Relaxed point defects in Mg6SiO8 (Fm-3m)

Each is one defect in a periodic cell, named by the atoms that it adds and removes. Nearby atoms may have rearranged, and its site needn't be the most stable one. Unless it was free, the lattice is the bulk crystal's, which may come from another functional.

One O vacancy (Mg36O47Si6, charge +2), loosely relaxed in r2SCAN:
89
Lattice="8.3066 -4.1533 4.1533 8.3066 4.1533 -4.1533 4.1533 8.3066 4.1533" pbc="T T T"
O 8.381 4.152 -2.429
O 10.379 6.187 -2.124
Mg 10.365 4.153 -1.87
O 8.318 1.819 -0.004
Mg 6.235 2.064 0.005
Mg 10.39 2.062 0.029
Mg 14.478 2.109 -0.007
O 4.133 2.339 0
O 12.444 2.338 -0.005
O 14.28 4.144 -0.012
O 5.982 4.152 0
Si 12.462 4.156 0.018
O 12.455 5.963 -0.004
Mg 6.252 6.21 -0.027
Mg 10.399 6.245 0.033
O 8.315 6.482 -0.009
O 10.135 8.304 -0.001
O 12.53 10.729 -0.001
O 10.63 4.156 0.052
O 8.32 -0.007 1.822
O 4.162 4.16 1.821
O 12.475 4.15 1.822
O 8.287 8.304 1.812
O 16.597 8.309 1.813
O 14.558 2.05 2.048
O 14.522 10.428 2.029
Mg 6.23 0.001 2.07
Mg 10.393 0.031 2.059
Mg 14.481 -0.005 2.103
Mg 4.161 2.066 2.074
O 6.229 2.063 2.067
Mg 8.312 2.071 2.08
O 10.389 2.083 2.085
Mg 12.454 2.093 2.085
Mg 16.62 2.089 2.08
Mg 6.247 4.118 2.059
Mg 2.098 4.177 2.094
Mg 10.386 4.158 2.094
Mg 14.544 4.155 2.055
Mg 8.314 6.229 2.085
O 10.383 6.237 2.088
Mg 12.465 6.224 2.08
O 14.542 6.219 2.068
Mg 16.607 6.219 2.058
O 6.225 6.275 2.118
Mg 10.388 8.299 2.087
Mg 14.543 8.275 2.089
Mg 8.299 10.371 2.086
O 10.393 10.397 2.061
Mg 12.461 10.364 2.094
O 4.125 -0.005 2.33
O 12.451 0.001 2.345
O 16.641 4.144 2.317
O 8.302 4.155 2.341
O 12.471 8.308 2.332
O 8.381 -2.425 4.149
Mg 6.233 2.057 4.146
Mg 10.39 2.096 4.149
O 6.475 4.098 4.148
Si 8.307 4.133 4.147
O 14.797 4.14 4.091
Si 16.623 4.145 4.131
O 16.605 5.959 4.15
Mg 14.546 6.245 4.121
Mg 10.367 -1.867 4.153
Si 12.469 0.019 4.158
O 10.643 0.06 4.164
O 12.488 1.834 4.161
O 8.321 2.329 4.154
O 10.125 4.163 4.16
Mg 6.211 6.02 4.151
O 8.279 5.974 4.156
Mg 10.384 6.234 4.15
Mg 18.637 6.2 4.155
O 12.473 6.482 4.158
O 10.646 8.304 4.154
Si 12.465 8.304 4.154
O 14.294 8.305 4.153
O 18.845 8.307 4.151
Si 20.515 8.307 4.152
Mg 14.522 4.152 6.018
Mg 12.466 2.071 6.216
Mg 10.322 4.158 6.197
Mg 8.294 6.239 6.218
O 10.394 6.213 6.244
Mg 12.459 6.247 6.211
O 10.404 2.104 6.253
O 14.531 6.184 6.275
O 12.539 4.155 6.579

One Mg vacancy (Mg35O48Si6, charge -2), loosely relaxed in r2SCAN:
89
Lattice="8.3066 -4.1533 4.1533 8.3066 4.1533 -4.1533 4.1533 8.3066 4.1533" pbc="T T T"
O 8.311 4.032 -2.397
Mg 12.461 2.092 -2.065
Mg 6.321 4.221 -2.078
Mg 10.293 4.231 -2.08
O 10.513 6.231 -2.081
Mg 6.322 6.226 -0.071
Mg 10.292 6.231 -0.081
O 12.463 10.594 -0.051
O 6.491 0.001 0.002
O 10.124 0.004 -0.002
O 8.31 1.814 -0.005
Mg 6.229 2.088 -0.019
Mg 10.384 2.089 -0.014
O 4.167 2.345 -0.004
O 12.448 2.342 -0.011
Si 4.155 4.154 -0.003
O 5.994 4.154 -0.006
O 10.625 4.157 -0.007
Si 12.461 4.153 -0.004
O 14.296 4.15 -0.001
O 12.474 5.964 0.004
Mg 14.538 6.218 0.008
Si 8.308 8.296 -0.009
O 10.137 8.323 0.016
Mg 10.385 10.383 -0.003
Mg 14.63 2.077 0.073
O 8.309 6.541 0.115
O 8.306 -0.002 1.81
O 4.166 4.153 1.806
O 12.447 4.16 1.807
O 16.614 8.313 1.814
O 8.309 8.354 1.869
Mg 12.457 10.364 2.034
O 10.376 -2.067 2.067
Mg 12.462 -2.058 2.091
Mg 6.232 -0.011 2.085
Mg 10.386 -0.016 2.085
Mg 4.162 2.078 2.072
O 6.245 2.077 2.074
Mg 8.308 2.076 2.072
O 10.37 2.076 2.074
Mg 12.453 2.076 2.074
O 14.41 2.074 2.075
Mg 14.629 4.075 2.072
Mg 18.6 4.085 2.071
Mg 6.228 4.171 2.062
Mg 10.383 4.164 2.062
O 6.239 6.223 2.081
O 10.387 6.228 2.088
Mg 12.46 6.214 2.059
O 14.533 6.245 2.072
Mg 16.618 6.248 2.111
Mg 8.303 6.268 2.09
Mg 10.373 8.304 2.062
Mg 14.538 8.307 2.073
O 10.394 10.375 2.082
O 14.541 10.369 2.075
O 4.168 -0.006 2.339
O 12.448 0 2.342
O 8.309 4.154 2.335
O 12.462 8.3 2.332
O 16.611 4.274 2.388
O 8.306 -2.385 4.032
O 12.448 1.809 4.15
O 8.306 2.339 4.15
O 6.491 4.148 4.149
O 10.123 4.152 4.146
Mg 10.385 6.229 4.149
Mg 14.549 6.218 4.149
O 12.461 6.489 4.146
O 5.983 8.287 4.135
Si 12.461 8.305 4.147
O 18.938 8.289 4.132
Si 8.307 -4.141 4.153
Mg 10.294 -2.074 4.219
O 10.624 -0.002 4.152
Mg 10.387 2.066 4.167
Si 8.307 4.156 4.151
O 14.786 4.171 4.165
O 8.309 5.972 4.155
O 16.614 6.021 4.196
Mg 6.22 6.24 4.152
O 10.375 2.083 6.219
Mg 12.46 2.058 6.207
Mg 10.397 4.155 6.238
Mg 14.538 4.155 6.227
O 10.38 6.232 6.21
Mg 12.466 6.191 6.21
O 12.461 4.104 6.43

One interstitial O atom (Mg36O49Si6, charge -2), loosely relaxed in r2SCAN:
91
Lattice="8.3066 -4.1533 4.1533 8.3066 4.1533 -4.1533 4.1533 8.3066 4.1533" pbc="T T T"
O 8.402 4.237 -2.606
O 6.234 2.082 -2.076
O 10.369 2.089 -2.067
Mg 10.363 4.166 -2.082
Mg 8.322 6.186 -2.064
O 10.373 6.222 -2.074
Mg 4.177 2.107 -2.047
Mg 6.449 4.16 -1.852
Mg 8.313 2.318 -1.84
O 7.859 3.724 -0.416
O 12.465 10.647 -0.076
Mg 14.547 2.037 -0.01
Mg 10.358 2.071 0.003
O 4.077 2.343 0.006
Mg 6.44 2.304 -0.001
O 12.468 2.316 -0.008
Si 12.478 4.141 -0.011
O 14.286 4.136 -0.017
O 10.711 4.154 -0.001
O 12.481 5.967 -0.014
Mg 6.245 6.195 0.006
Mg 10.383 6.219 -0.003
O 8.329 6.547 0.008
Si 8.331 8.313 0.009
O 10.144 8.319 0.006
Mg 10.417 10.411 0.022
O 8.399 1.535 0.07
O 5.68 4.257 0.088
O 12.481 4.132 1.818
O 8.327 8.318 1.824
O 16.581 8.305 1.809
O 8.304 -0.106 1.852
O 4.037 4.163 1.873
Mg 6.238 -0.011 2.032
Mg 10.351 -0.029 2.049
Mg 4.15 2.083 2.038
Mg 8.306 2.097 2.014
Mg 10.363 4.141 2.05
Mg 6.225 4.171 2.035
Mg 6.262 8.302 2.048
Mg 12.457 2.04 2.079
O 6.239 2.088 2.055
O 10.358 2.079 2.058
O 14.555 2.061 2.086
Mg 14.552 4.128 2.07
Mg 18.655 4.157 2.095
O 6.232 6.227 2.055
Mg 8.307 6.221 2.06
O 10.381 6.202 2.066
Mg 12.465 6.191 2.059
O 14.545 6.196 2.058
Mg 16.604 6.23 2.08
Mg 10.418 8.33 2.097
Mg 14.49 8.302 2.073
Mg 16.599 10.384 2.071
O 4.163 -0.005 2.318
O 12.378 0.011 2.333
O 16.615 4.152 2.326
O 12.467 8.215 2.326
O 8.3 4.166 2.392
O 8.306 -2.29 4.049
O 6.033 8.302 4.048
Mg 10.355 -2.096 4.125
O 12.335 1.886 4.149
Mg 6.23 2.071 4.134
Mg 10.329 2.088 4.14
O 8.282 2.329 4.147
O 14.802 4.146 4.145
Mg 6.187 6.234 4.145
Mg 10.358 6.207 4.142
Mg 14.565 6.194 4.148
O 12.465 6.399 4.14
O 10.642 8.226 4.147
Si 12.47 8.184 4.15
O 14.338 8.193 4.14
O 18.95 8.311 4.084
O 10.553 0.007 4.155
Si 12.33 0.016 4.158
O 6.459 4.153 4.151
Si 8.278 4.159 4.153
O 10.104 4.153 4.156
O 8.281 5.98 4.16
O 16.627 5.963 4.152
O 10.341 2.087 6.222
Mg 12.431 2.066 6.196
Mg 10.359 4.145 6.213
O 10.356 6.207 6.208
Mg 12.456 6.202 6.201
O 14.546 6.206 6.204
O 12.462 4.15 6.411
Si 12.475 4.159 8.193

One interstitial O atom (Mg36O49Si6, charge -1, atomic moments summing to 0.9 μB), loosely relaxed in r2SCAN:
91
Lattice="8.3066 -4.1533 4.1533 8.3066 4.1533 -4.1533 4.1533 8.3066 4.1533" pbc="T T T"
O 8.347 4.175 -2.413
Mg 10.395 4.148 -2.097
Mg 8.311 6.223 -2.082
O 10.381 6.227 -2.085
Mg 8.314 2.124 -1.998
Mg 6.309 4.152 -1.953
O 14.796 -0.002 0.002
O 8.478 1.595 -0.028
Mg 10.437 2.02 -0.018
Mg 6.258 2.07 -0.014
Mg 14.539 2.054 -0.003
O 12.475 2.325 -0.018
O 4.14 2.367 -0.011
O 7.599 3.539 0.011
O 10.667 4.139 -0.02
Si 12.469 4.15 -0.022
O 14.285 4.147 -0.021
O 5.723 4.384 -0.015
O 12.467 5.968 -0.022
Mg 10.379 6.213 -0.012
O 8.303 6.512 -0.007
Si 8.318 8.305 -0.003
O 10.133 8.302 -0.004
Mg 10.392 10.393 0.01
O 12.461 10.637 -0.006
O 8.315 -0.065 1.81
O 12.469 4.145 1.799
O 4.084 4.171 1.822
O 8.316 8.31 1.816
O 16.606 8.307 1.815
Mg 8.3 2.146 1.945
Mg 6.314 4.157 1.924
O 10.364 2.083 2.043
Mg 14.549 4.151 2.044
Mg 12.471 6.203 2.047
O 14.546 6.203 2.049
Mg 12.46 -2.05 2.07
Mg 6.256 -0.009 2.063
Mg 10.352 -0.012 2.052
Mg 4.157 2.104 2.06
O 6.225 2.068 2.054
Mg 12.447 2.068 2.073
O 14.542 2.089 2.07
Mg 10.385 4.148 2.064
Mg 18.67 4.162 2.081
O 6.231 6.242 2.06
Mg 8.31 6.232 2.069
O 10.387 6.217 2.061
Mg 16.608 6.231 2.07
Mg 6.245 8.306 2.084
Mg 10.408 8.299 2.063
Mg 14.527 8.286 2.056
O 10.382 10.375 2.076
O 14.548 10.377 2.068
O 4.165 -0.001 2.314
O 12.385 0.016 2.311
O 16.614 4.152 2.325
O 12.473 8.234 2.301
O 8.342 4.191 2.404
O 8.31 -2.326 4.129
Mg 10.376 -2.082 4.141
O 10.578 0.005 4.143
Si 12.355 0.059 4.143
O 12.32 1.92 4.143
Mg 6.243 2.089 4.118
Mg 10.324 2.098 4.135
Mg 14.48 2.151 4.144
O 8.298 2.337 4.14
O 6.486 4.157 4.137
O 14.793 4.161 4.147
O 16.623 5.959 4.149
Mg 6.212 6.208 4.138
Mg 10.38 6.217 4.146
Mg 14.558 6.192 4.143
O 12.468 6.427 4.136
Si 12.505 8.213 4.133
O 14.352 8.188 4.131
O 5.994 8.302 4.126
O 10.66 8.278 4.134
Si 8.302 4.162 4.156
O 10.129 4.164 4.17
O 8.305 5.994 4.164
O 10.353 2.083 6.241
Mg 12.439 2.068 6.219
Mg 10.381 4.146 6.229
Mg 8.315 6.233 6.211
O 10.385 6.218 6.224
Mg 12.462 6.206 6.226
O 14.538 6.206 6.226
O 12.46 4.145 6.483
Si 12.466 4.15 8.29

One interstitial Si atom (Mg36O48Si7, charge +4), loosely relaxed in r2SCAN:
91
Lattice="8.3066 -4.1533 4.1533 8.3066 4.1533 -4.1533 4.1533 8.3066 4.1533" pbc="T T T"
Mg 4.164 2.104 -2.057
Mg 12.455 2.1 -2.054
Mg 10.39 4.154 -2.079
Mg 8.312 6.231 -2.08
O 10.398 6.24 -2.089
Mg 10.365 8.298 -2.06
O 8.31 4.154 -1.821
O 1.768 -0.004 0.018
O 6.546 0.023 -0.007
O 10.058 0.026 -0.004
O 14.868 0 0.021
Mg 2.058 2.057 0.006
Mg 6.227 2.078 -0.003
Mg 10.39 2.079 -0.001
Mg 14.563 2.06 0.007
O 8.308 2.335 -0.004
O 4.172 2.396 -0.002
O 12.444 2.399 -0.001
O 6.495 4.154 -0.004
Si 8.311 4.154 -0.001
O 10.131 4.154 -0.003
Si 12.671 4.154 -0.003
O 14.382 4.154 -0.003
O 12.444 5.912 -0.004
O 8.31 5.974 -0.003
Mg 10.39 6.23 -0.002
O 10.072 8.286 0.001
Mg 10.408 10.406 0.009
O 12.465 10.697 0.019
O 8.303 0.021 1.743
O 4.173 4.153 1.755
O 8.308 4.155 1.82
O 12.444 4.152 1.752
O 8.312 8.285 1.759
O 16.613 8.315 1.904
Mg 4.164 6.207 2.047
Mg 6.252 0.01 2.054
Mg 10.361 0.011 2.055
Mg 14.534 0.003 2.074
Mg 4.156 2.077 2.074
O 6.221 2.068 2.082
Mg 8.308 2.077 2.073
O 10.396 2.066 2.084
Mg 12.462 2.078 2.073
O 14.53 2.087 2.064
Mg 14.563 4.144 2.092
Mg 6.228 4.154 2.073
Mg 10.39 4.152 2.072
O 6.222 6.24 2.084
Mg 8.31 6.231 2.074
O 10.397 6.241 2.083
Mg 12.454 6.205 2.05
O 14.539 6.232 2.073
Mg 16.615 6.235 2.076
Mg 6.255 8.296 2.051
Mg 10.385 8.307 2.074
Mg 14.516 8.319 2.095
O 10.376 10.374 2.065
Mg 12.463 10.384 2.072
O 14.55 10.375 2.063
O 4.137 0.001 2.392
O 12.48 0.002 2.395
O 16.621 4.133 2.401
O 12.458 8.331 2.385
O 10.546 0 4.15
Si 12.256 0.002 4.15
O 12.479 1.757 4.148
Mg 6.253 2.097 4.141
Mg 10.36 2.096 4.14
Mg 14.534 2.076 4.148
O 8.303 2.405 4.129
O 6.545 4.159 4.127
O 10.057 4.155 4.124
O 8.305 5.916 4.128
Mg 10.362 6.208 4.138
Mg 14.538 6.231 4.15
O 12.459 6.401 4.143
Si 12.454 8.113 4.139
O 8.314 -2.404 4.17
O 14.867 4.129 4.152
Si 16.624 4.35 4.158
O 16.618 6.061 4.157
Mg 6.232 6.23 4.151
Si 8.3 4.162 4.346
O 10.386 2.077 6.228
Mg 10.384 4.154 6.226
O 10.387 6.231 6.226
Mg 12.462 6.227 6.223
O 14.539 6.23 6.227
O 12.464 4.147 6.399
Si 12.472 4.145 8.111

O in place of one Mg atom (Mg35O49Si6, charge +2), loosely relaxed in r2SCAN:
90
Lattice="8.3066 -4.1533 4.1533 8.3066 4.1533 -4.1533 4.1533 8.3066 4.1533" pbc="T T T"
O 6.239 2.095 -2.09
O 10.352 2.108 -2.08
Mg 12.484 2.067 -2.061
Mg 10.499 4.161 -2.086
O 10.494 6.212 -2.068
O 8.302 4.336 -1.739
O 8.306 5.682 -1.524
O 8.307 5.991 -0.169
O 1.76 -0.001 0.028
O 14.876 0.009 0.038
O 8.296 1.808 -0.026
Mg 6.24 2.075 -0.005
Mg 10.368 2.078 -0.009
Mg 14.63 2.099 0.026
O 4.137 2.328 -0.002
O 12.473 2.331 -0.001
Si 12.503 4.142 0.002
O 14.31 4.143 0
O 5.93 4.156 -0.009
O 10.677 4.154 -0.007
O 12.507 5.966 0.002
Mg 10.5 6.238 -0.015
O 10.073 8.278 -0.008
O 12.462 10.728 0.06
O 8.308 8.234 1.72
O 8.302 -0.006 1.798
O 4.137 4.144 1.813
O 12.473 4.145 1.811
O 16.607 8.32 1.819
Mg 14.629 4.118 2.044
Mg 18.6 4.113 2.049
O 10.355 6.222 2.038
Mg 12.432 -2.054 2.112
Mg 6.251 -0.012 2.069
Mg 10.353 -0.004 2.066
Mg 14.42 0.018 2.061
Mg 4.225 2.072 2.071
O 6.247 2.079 2.064
Mg 8.3 2.079 2.065
O 10.354 2.08 2.063
Mg 12.383 2.08 2.065
O 14.421 2.064 2.079
Mg 6.239 4.149 2.07
Mg 10.369 4.153 2.066
O 6.236 6.233 2.051
Mg 12.485 6.202 2.078
O 14.55 6.227 2.084
Mg 16.611 6.281 2.057
Mg 10.376 8.281 2.072
Mg 14.54 8.296 2.071
Mg 12.458 10.255 2.077
Mg 8.304 6.211 2.182
O 4.2 -0.011 2.332
O 12.408 -0.007 2.334
O 8.295 4.168 2.335
O 12.449 8.275 2.307
O 16.622 4.269 2.399
O 8.315 -2.413 4.03
Mg 10.353 2.078 4.146
Mg 14.42 2.088 4.128
O 8.301 2.347 4.15
O 14.868 4.113 4.134
Si 8.296 4.155 4.15
O 10.111 4.161 4.138
Si 16.622 4.39 4.106
Mg 14.515 6.266 4.136
O 12.454 6.478 4.131
O 10.63 8.299 4.13
Si 12.449 8.3 4.143
O 14.263 8.311 4.136
Mg 10.293 -2.059 4.184
O 10.604 -0.011 4.155
Si 12.408 -0.009 4.15
O 12.407 1.808 4.151
Mg 6.25 2.075 4.156
O 6.478 4.167 4.151
O 8.296 5.99 4.171
O 16.621 6.094 4.204
Mg 6.225 6.227 4.167
Mg 10.384 6.227 4.152
Mg 18.711 6.267 4.152
Mg 12.431 2.029 6.198
Mg 14.559 4.144 6.181
Mg 10.359 4.161 6.182
O 10.396 6.213 6.223
Mg 12.458 6.241 6.169
O 14.536 6.198 6.209
O 10.381 2.089 6.25
O 12.467 4.092 6.345
Si 12.469 4.188 8.043

O in place of one Mg atom (Mg35O49Si6, charge -2), loosely relaxed in r2SCAN:
90
Lattice="8.3066 -4.1533 4.1533 8.3066 4.1533 -4.1533 4.1533 8.3066 4.1533" pbc="T T T"
O 8.302 3.853 -2.49
O 6.244 2.08 -2.073
Mg 12.455 2.107 -2.065
O 10.543 6.255 -2.095
Mg 6.32 4.249 -2.041
Mg 10.28 4.261 -2.038
O 8.312 4.847 -1.336
Mg 6.383 6.2 -0.111
Mg 10.24 6.208 -0.107
O 12.459 10.62 -0.076
O 6.489 0.003 -0.002
O 10.12 0.008 -0.006
O 8.306 1.805 -0.017
Mg 6.223 2.097 -0.021
Mg 10.382 2.099 -0.018
O 12.453 2.344 -0.015
O 4.157 2.353 -0.011
O 5.945 4.156 0.011
O 10.668 4.155 0.011
Si 12.467 4.164 0.001
O 14.3 4.157 -0.005
O 12.484 5.974 0.001
Mg 14.537 6.226 0.008
O 10.137 8.35 0.016
Mg 14.613 2.086 0.069
O 8.312 6.607 0.181
O 8.301 0.006 1.811
O 4.153 4.172 1.813
O 12.456 4.171 1.817
O 16.609 8.322 1.81
O 8.306 8.39 1.89
Mg 12.454 6.217 2.048
Mg 12.452 10.256 2.034
O 10.365 -2.056 2.067
Mg 12.459 -2.041 2.092
Mg 6.225 -0.003 2.081
Mg 10.384 -0.004 2.08
Mg 4.171 2.093 2.073
O 6.245 2.085 2.07
Mg 8.303 2.089 2.063
O 10.362 2.089 2.066
Mg 12.442 2.088 2.08
O 14.378 2.098 2.053
Mg 14.624 4.085 2.074
Mg 18.608 4.094 2.074
Mg 6.221 4.182 2.062
Mg 10.383 4.179 2.06
O 6.237 6.235 2.079
O 10.381 6.237 2.095
Mg 8.3 6.284 2.116
O 14.537 6.252 2.074
Mg 16.616 6.253 2.098
Mg 10.354 8.304 2.059
Mg 14.55 8.302 2.076
O 14.531 10.37 2.071
O 4.168 0.001 2.334
O 12.44 0.004 2.336
O 8.302 4.166 2.335
O 12.459 8.28 2.324
O 16.614 4.285 2.393
O 8.303 -2.404 4.029
O 10.613 0.007 4.146
O 12.429 1.818 4.145
O 8.3 2.347 4.144
Si 8.3 4.161 4.144
O 10.117 4.162 4.142
Mg 10.384 6.236 4.149
Mg 14.543 6.229 4.149
Mg 6.221 6.256 4.148
Mg 18.684 6.251 4.146
O 12.457 6.494 4.147
O 5.963 8.302 4.113
O 18.947 8.305 4.106
Mg 10.304 -2.063 4.22
Si 12.45 0.011 4.152
Mg 10.375 2.071 4.159
O 6.485 4.162 4.15
O 14.788 4.193 4.162
Si 16.616 4.179 4.151
O 8.303 5.982 4.162
O 16.612 6.04 4.191
Si 12.457 8.304 4.151
O 10.37 2.096 6.212
Mg 12.462 2.062 6.174
Mg 10.373 4.161 6.216
Mg 14.554 4.164 6.201
O 10.381 6.235 6.207
Mg 12.462 6.223 6.2
O 12.457 4.123 6.392
Si 12.456 4.169 8.179

O in place of one Mg atom (Mg35O49Si6, charge -4), loosely relaxed in r2SCAN:
90
Lattice="8.3066 -4.1533 4.1533 8.3066 4.1533 -4.1533 4.1533 8.3066 4.1533" pbc="T T T"
O 8.449 3.853 -2.503
O 6.281 2.077 -2.07
Mg 10.309 4.249 -2.09
Mg 6.613 4.458 -2.052
O 10.605 6.233 -2.083
Mg 10.317 8.23 -2.073
Mg 12.47 2.075 -2.012
Mg 6.608 6.205 -0.304
Mg 6.229 2.118 -0.053
Mg 10.305 6.238 -0.102
O 12.497 10.525 -0.138
O 6.487 -0.007 0.009
O 10.091 0.004 0.007
O 8.281 1.806 -0.009
Mg 10.302 2.112 -0.049
O 4.188 2.362 -0.003
O 12.285 2.365 -0.032
Si 12.426 4.114 0.035
O 14.305 4.104 0.047
O 6 4.19 -0.04
O 10.531 4.191 -0.04
O 12.493 5.95 0.01
Si 8.394 8.37 0.05
Mg 10.422 10.428 0.012
Mg 2.012 2.069 0.073
Mg 14.535 6.184 0.057
O 10.22 8.374 0.056
Mg 14.924 2.079 0.338
O 8.447 6.654 0.299
O 8.278 -0.02 1.814
O 4.189 4.154 1.789
O 12.286 4.182 1.785
O 16.614 8.321 1.829
O 8.344 8.443 1.93
Mg 6.23 4.203 2.033
Mg 10.303 4.2 2.039
Mg 6.269 8.291 2.03
Mg 12.464 10.287 1.984
Mg 12.485 -1.99 2.096
Mg 6.228 -0.059 2.121
Mg 10.309 -0.059 2.111
Mg 4.21 2.079 2.073
O 6.246 2.07 2.081
Mg 8.254 2.07 2.082
O 10.226 2.076 2.075
Mg 12.161 2.068 2.082
O 13.907 2.073 2.073
O 16.074 2.055 2.098
Mg 14.924 3.809 2.072
O 6.282 6.22 2.072
O 10.391 6.249 2.143
Mg 12.469 6.162 2.074
O 14.548 6.275 2.094
Mg 10.381 8.316 2.083
Mg 14.534 8.298 2.085
O 14.545 10.314 2.055
Mg 8.311 6.321 2.171
Mg 16.635 6.323 2.166
O 8.281 4.161 2.344
O 12.458 8.277 2.336
O 4.186 -0.014 2.353
O 12.289 -0.024 2.373
O 16.745 4.447 2.482
O 8.439 -2.486 3.859
Si 12.425 0.034 4.117
O 10.092 4.144 4.147
Mg 6.228 6.222 4.141
Mg 14.581 6.202 4.135
O 12.461 6.474 4.135
O 6.074 8.248 4.082
Si 4.247 8.253 4.087
O 19.043 8.306 4.135
O 10.525 -0.038 4.19
O 12.291 1.78 4.175
Mg 10.31 2.04 4.209
O 8.278 2.337 4.173
O 6.488 4.143 4.158
Si 8.293 4.153 4.161
O 14.882 4.169 4.152
O 8.305 5.968 4.18
Mg 10.382 6.219 4.16
Si 12.445 8.295 4.152
O 16.654 6.113 4.252
Mg 12.486 2.055 6.142
Mg 12.482 6.139 6.135
O 10.379 2.137 6.238
O 10.395 6.209 6.183
O 14.532 6.22 6.168
O 12.501 4.053 6.345
Mg 10.428 4.169 6.256

O in place of one Mg atom (Mg35O49Si6, charge +1, atomic moments summing to 0.9 μB), loosely relaxed in r2SCAN:
90
Lattice="8.3066 -4.1533 4.1533 8.3066 4.1533 -4.1533 4.1533 8.3066 4.1533" pbc="T T T"
O 6.24 2.091 -2.088
O 10.353 2.105 -2.079
Mg 12.48 2.075 -2.06
Mg 10.473 4.183 -2.074
O 10.532 6.215 -2.07
O 8.307 4.312 -1.769
O 8.305 5.684 -1.528
O 8.307 5.996 -0.144
O 1.759 -0.002 0.014
O 14.873 0.009 0.025
O 8.295 1.807 -0.021
Mg 6.228 2.081 -0.004
Mg 10.378 2.087 -0.008
Mg 14.615 2.096 0.046
O 4.143 2.324 -0.007
O 12.466 2.324 -0.009
Si 12.496 4.135 0.009
O 14.313 4.143 0.001
O 5.925 4.155 -0.009
O 10.681 4.155 -0.009
O 12.502 5.964 0.005
Mg 10.475 6.223 -0.036
O 10.072 8.288 -0.008
O 12.463 10.729 0.056
O 8.311 8.236 1.72
O 8.301 -0.004 1.799
O 4.142 4.15 1.82
O 12.467 4.153 1.819
O 16.605 8.32 1.816
Mg 14.614 4.098 2.047
O 10.357 6.223 2.042
Mg 12.436 -2.047 2.115
Mg 6.241 -0.014 2.074
Mg 10.363 -0.005 2.071
Mg 14.447 0.038 2.077
Mg 4.209 2.073 2.071
O 6.245 2.077 2.067
Mg 8.3 2.081 2.063
O 10.358 2.078 2.066
Mg 12.399 2.083 2.062
O 14.385 2.065 2.08
Mg 6.227 4.149 2.063
Mg 18.612 4.094 2.052
Mg 10.379 4.152 2.057
O 6.236 6.234 2.056
Mg 12.481 6.202 2.07
O 14.55 6.231 2.085
Mg 16.61 6.278 2.054
Mg 10.379 8.281 2.066
Mg 14.535 8.301 2.069
Mg 12.458 10.287 2.091
Mg 8.305 6.2 2.155
O 4.194 -0.014 2.333
O 12.415 -0.009 2.334
O 8.294 4.164 2.335
O 12.45 8.288 2.309
O 16.621 4.277 2.405
O 8.315 -2.418 4.018
Mg 10.361 2.072 4.148
Mg 14.446 2.072 4.108
O 8.3 2.344 4.148
O 14.867 4.124 4.134
O 6.479 4.167 4.149
Si 8.297 4.154 4.147
O 10.111 4.16 4.136
Si 16.621 4.381 4.106
Mg 10.381 6.228 4.148
Mg 14.512 6.263 4.136
O 12.452 6.48 4.13
O 10.633 8.301 4.131
Si 12.451 8.302 4.143
O 14.265 8.313 4.137
Mg 10.305 -2.062 4.204
O 10.603 -0.011 4.155
Si 12.418 -0.012 4.157
O 12.413 1.811 4.153
Mg 6.241 2.069 4.157
O 8.296 5.987 4.159
O 16.62 6.084 4.202
Mg 6.226 6.232 4.169
Mg 18.713 6.268 4.157
Mg 12.435 2.025 6.19
Mg 14.563 4.14 6.179
Mg 10.356 4.161 6.183
O 10.396 6.211 6.219
Mg 12.457 6.245 6.17
O 14.534 6.196 6.207
O 10.381 2.092 6.253
O 12.466 4.095 6.362
Si 12.467 4.189 8.058

O in place of one Mg atom (Mg35O49Si6, charge -1, atomic moments summing to 0.9 μB), loosely relaxed in r2SCAN:
90
Lattice="8.3066 -4.1533 4.1533 8.3066 4.1533 -4.1533 4.1533 8.3066 4.1533" pbc="T T T"
O 8.302 3.992 -2.238
O 6.242 2.099 -2.082
Mg 10.424 4.214 -2.078
O 10.508 6.217 -2.087
O 8.315 4.726 -1.066
Mg 6.32 6.218 -0.081
Mg 10.298 6.221 -0.077
O 8.305 1.821 -0.024
Mg 6.212 2.088 -0.015
Mg 10.395 2.087 -0.013
O 4.142 2.34 -0.009
O 12.466 2.331 -0.016
O 10.681 4.146 -0.001
O 5.929 4.151 0.003
Si 12.481 4.151 0.009
O 14.307 4.154 -0.009
O 12.484 5.964 -0.004
Mg 14.54 6.228 0.003
O 10.146 8.342 0.007
O 12.456 10.701 -0.004
Mg 14.617 2.099 0.062
O 8.309 6.61 0.136
O 8.302 0.012 1.801
O 4.143 4.167 1.82
O 12.466 4.162 1.818
O 16.61 8.323 1.806
O 8.304 8.369 1.869
Mg 12.465 6.217 2.049
Mg 4.169 -2.066 2.086
O 10.359 -2.063 2.064
Mg 12.439 -2.062 2.091
Mg 6.233 0 2.072
Mg 10.376 -0.002 2.074
Mg 14.487 0.054 2.073
Mg 4.166 2.094 2.076
O 6.238 2.085 2.068
Mg 8.302 2.093 2.059
O 10.367 2.086 2.066
Mg 12.444 2.092 2.078
O 14.411 2.061 2.064
Mg 14.628 4.088 2.066
Mg 18.6 4.089 2.069
Mg 6.219 4.174 2.06
Mg 10.387 4.173 2.058
O 6.22 6.242 2.079
O 10.387 6.239 2.076
Mg 8.303 6.274 2.1
O 14.538 6.255 2.067
Mg 16.613 6.253 2.089
Mg 10.358 8.308 2.055
Mg 14.546 8.304 2.067
Mg 12.452 10.274 2.052
O 14.531 10.391 2.06
O 4.184 -0.008 2.328
O 12.424 -0.003 2.329
O 8.299 4.171 2.322
O 12.458 8.295 2.313
O 16.616 4.283 2.381
O 8.304 -2.413 4.014
O 10.607 0.007 4.149
O 12.431 1.809 4.145
O 8.301 2.356 4.138
O 6.481 4.17 4.143
Si 8.298 4.167 4.135
O 10.113 4.164 4.134
O 14.791 4.184 4.15
Si 16.621 4.199 4.128
Mg 6.227 6.249 4.143
Mg 10.382 6.241 4.135
Mg 14.545 6.233 4.138
Mg 18.675 6.241 4.143
O 12.459 6.502 4.134
O 5.927 8.311 4.131
O 10.643 8.316 4.139
Si 12.457 8.312 4.141
O 14.272 8.318 4.139
O 18.989 8.312 4.126
Mg 10.3 -2.051 4.213
Si 12.434 -0.002 4.157
Mg 10.371 2.073 4.153
O 8.301 5.99 4.152
O 16.614 6.047 4.19
O 10.381 2.106 6.22
Mg 12.452 2.05 6.175
Mg 10.362 4.163 6.193
Mg 14.563 4.168 6.183
O 10.391 6.23 6.204
Mg 12.462 6.243 6.175
O 12.458 4.119 6.363
Si 12.459 4.189 8.085
